Relaxed structures: Mg2Pt6B

One point defect at a time was put into Mg2Pt6B: Mg vacancy; Pt vacancy (14-fold site); O interstitial. The perfect cell has 36 atoms. Its lattice was held, and the atoms relaxed.

Mg2Pt6B (P4/mmm), relaxed in r2SCAN:
{"group": "P4/mmm", "cell": {"a": 4.149, "c": 7.743}, "sites": [["B", "1c", 0.5, 0.5, 0], ["Mg", "2g", 0, 0, 0.2605], ["Pt", "2e", 0, 0.5, 0.5], ["Pt", "2f", 0, 0.5, 0], ["Pt", "2h", 0.5, 0.5, 0.2657]]}

Mg2Pt6B (P4/mmm), relaxed in PBEsol:
{"group": "P4/mmm", "cell": {"a": 4.129, "c": 7.717}, "sites": [["B", "1c", 0.5, 0.5, 0], ["Mg", "2g", 0, 0, 0.2596], ["Pt", "2e", 0, 0.5, 0.5], ["Pt", "2f", 0, 0.5, 0], ["Pt", "2h", 0.5, 0.5, 0.2663]]}

Mg2Pt6B (P4/mmm), relaxed in r2SCAN+rVV10:
{"group": "P4/mmm", "cell": {"a": 4.133, "c": 7.719}, "sites": [["B", "1c", 0.5, 0.5, 0], ["Mg", "2g", 0, 0, 0.2602], ["Pt", "2e", 0, 0.5, 0.5], ["Pt", "2f", 0, 0.5, 0], ["Pt", "2h", 0.5, 0.5, 0.2659]]}

A neutral Mg vacancy in Mg2Pt6B (P4/mmm), 36-atom cell, relaxed in r2SCAN:
{"group": "I4mm", "cell": {"a": 8.297, "c": 15.486}, "sites": [["B", "8c", 0.2425, 0.2425, 0.0044], ["Mg", "2a", 0, 0, 0.3708], ["Mg", "2a", 0, 0, 0.6301], ["Mg", "2a", 0, 0, 0.8789], ["Mg", "4b", 0, 0.5, 0.1331], ["Mg", "4b", 0, 0.5, 0.3611], ["Pt", "8c", 0.2488, 0.2488, 0.1351], ["Pt", "8c", 0.2498, 0.2498, 0.3683], ["Pt", "8d", 0, 0.2385, 0.5013], ["Pt", "8d", 0, 0.2434, 0.2484], ["Pt", "8d", 0, 0.2458, 0.7509], ["Pt", "8d", 0, 0.2857, 0.9921]]}

A neutral Mg vacancy in Mg2Pt6B (P4/mmm), 36-atom cell, relaxed in PBEsol:
{"group": "I4mm", "cell": {"a": 8.258, "c": 15.434}, "sites": [["B", "8c", 0.2491, 0.2491, 0.0035], ["Mg", "2a", 0, 0, 0.3704], ["Mg", "2a", 0, 0, 0.6281], ["Mg", "2a", 0, 0, 0.8715], ["Mg", "4b", 0, 0.5, 0.1287], ["Mg", "4b", 0, 0.5, 0.3688], ["Pt", "8c", 0.249, 0.249, 0.135], ["Pt", "8c", 0.2497, 0.2497, 0.3677], ["Pt", "8d", 0, 0.2454, 0.2483], ["Pt", "8d", 0, 0.2496, 0.7499], ["Pt", "8d", 0, 0.2498, 0.4981], ["Pt", "8d", 0, 0.2504, 0.9988]]}

A neutral Mg vacancy in Mg2Pt6B (P4/mmm), 36-atom cell, relaxed in r2SCAN+rVV10:
{"group": "I4mm", "cell": {"a": 8.267, "c": 15.439}, "sites": [["B", "8c", 0.2431, 0.2431, 0.0045], ["Mg", "2a", 0, 0, 0.3706], ["Mg", "2a", 0, 0, 0.6299], ["Mg", "2a", 0, 0, 0.8785], ["Mg", "4b", 0, 0.5, 0.1324], ["Mg", "4b", 0, 0.5, 0.3623], ["Pt", "8c", 0.2486, 0.2486, 0.1352], ["Pt", "8c", 0.2497, 0.2497, 0.3682], ["Pt", "8d", 0, 0.2389, 0.5007], ["Pt", "8d", 0, 0.2435, 0.2484], ["Pt", "8d", 0, 0.2464, 0.7508], ["Pt", "8d", 0, 0.2828, 0.9927]]}

A neutral Pt vacancy (14-fold site) in Mg2Pt6B (P4/mmm), 36-atom cell, relaxed in r2SCAN:
{"group": "Immm", "cell": {"a": 8.297, "b": 8.297, "c": 15.486}, "sites": [["B", "4g", 0, 0.2188, 0], ["B", "4h", 0, 0.2512, 0.5], ["Mg", "8m", 0.2425, 0, 0.1251], ["Mg", "8m", 0.2472, 0.5, 0.1313], ["Pt", "2b", 0, 0.5, 0.5], ["Pt", "2c", 0, 0, 0.5], ["Pt", "2d", 0, 0.5, 0], ["Pt", "4i", 0, 0, 0.2479], ["Pt", "4j", 0, 0.5, 0.2551], ["Pt", "8k", 0.25, 0.25, 0.25], ["Pt", "8l", 0, 0.2476, 0.3679], ["Pt", "8l", 0, 0.2489, 0.1305], ["Pt", "8n", 0.246, 0.2585, 0]]}

A neutral Pt vacancy (14-fold site) in Mg2Pt6B (P4/mmm), 36-atom cell, relaxed in PBEsol:
{"group": "Immm", "cell": {"a": 8.258, "b": 8.258, "c": 15.434}, "sites": [["B", "4g", 0, 0.2171, 0], ["B", "4h", 0, 0.2511, 0.5], ["Mg", "8m", 0.2421, 0, 0.1245], ["Mg", "8m", 0.2474, 0.5, 0.1309], ["Pt", "2b", 0, 0.5, 0.5], ["Pt", "2c", 0, 0, 0.5], ["Pt", "2d", 0, 0.5, 0], ["Pt", "4i", 0, 0, 0.2482], ["Pt", "4j", 0, 0.5, 0.2547], ["Pt", "8k", 0.25, 0.25, 0.25], ["Pt", "8l", 0, 0.2481, 0.3675], ["Pt", "8l", 0, 0.2495, 0.1309], ["Pt", "8n", 0.246, 0.2591, 0]]}

A neutral Pt vacancy (14-fold site) in Mg2Pt6B (P4/mmm), 36-atom cell, relaxed in r2SCAN+rVV10:
{"group": "Immm", "cell": {"a": 8.267, "b": 8.267, "c": 15.439}, "sites": [["B", "4g", 0, 0.2145, 0], ["B", "4h", 0, 0.2512, 0.5], ["Mg", "8m", 0.2422, 0, 0.1249], ["Mg", "8m", 0.247, 0.5, 0.1311], ["Pt", "2b", 0, 0.5, 0.5], ["Pt", "2c", 0, 0, 0.5], ["Pt", "2d", 0, 0.5, 0], ["Pt", "4i", 0, 0, 0.248], ["Pt", "4j", 0, 0.5, 0.2548], ["Pt", "8k", 0.25, 0.25, 0.25], ["Pt", "8l", 0, 0.2477, 0.3677], ["Pt", "8l", 0, 0.249, 0.1305], ["Pt", "8n", 0.2458, 0.2587, 0]]}

A neutral O interstitial in Mg2Pt6B (P4/mmm), 36-atom cell, relaxed in r2SCAN:
{"group": "I4/mmm", "cell": {"a": 8.297, "c": 15.486}, "sites": [["B", "8h", 0.2409, 0.2409, 0], ["Mg", "4e", 0, 0, 0.1246], ["Mg", "4e", 0, 0, 0.369], ["Mg", "8g", 0, 0.5, 0.1377], ["O", "2a", 0, 0, 0], ["Pt", "8i", 0, 0.3007, 0], ["Pt", "8j", 0, 0.2336, 0.5], ["Pt", "16m", 0.2482, 0.2482, 0.3671], ["Pt", "16n", 0, 0.2456, 0.248]]}

A neutral O interstitial in Mg2Pt6B (P4/mmm), 36-atom cell, relaxed in PBEsol:
{"group": "I4/mmm", "cell": {"a": 8.258, "c": 15.434}, "sites": [["B", "8h", 0.2416, 0.2416, 0], ["Mg", "4e", 0, 0, 0.1255], ["Mg", "4e", 0, 0, 0.3693], ["Mg", "8g", 0, 0.5, 0.1368], ["O", "2a", 0, 0, 0], ["Pt", "8i", 0, 0.2979, 0], ["Pt", "8j", 0, 0.2347, 0.5], ["Pt", "16m", 0.2484, 0.2484, 0.3668], ["Pt", "16n", 0, 0.246, 0.2484]]}

A neutral O interstitial in Mg2Pt6B (P4/mmm), 36-atom cell, relaxed in r2SCAN+rVV10:
{"group": "I4/mmm", "cell": {"a": 8.267, "c": 15.439}, "sites": [["B", "8h", 0.2408, 0.2408, 0], ["Mg", "4e", 0, 0, 0.1249], ["Mg", "4e", 0, 0, 0.369], ["Mg", "8g", 0, 0.5, 0.1375], ["O", "2a", 0, 0, 0], ["Pt", "8i", 0, 0.3004, 0], ["Pt", "8j", 0, 0.2336, 0.5], ["Pt", "16m", 0.2482, 0.2482, 0.367], ["Pt", "16n", 0, 0.2458, 0.2482]]}
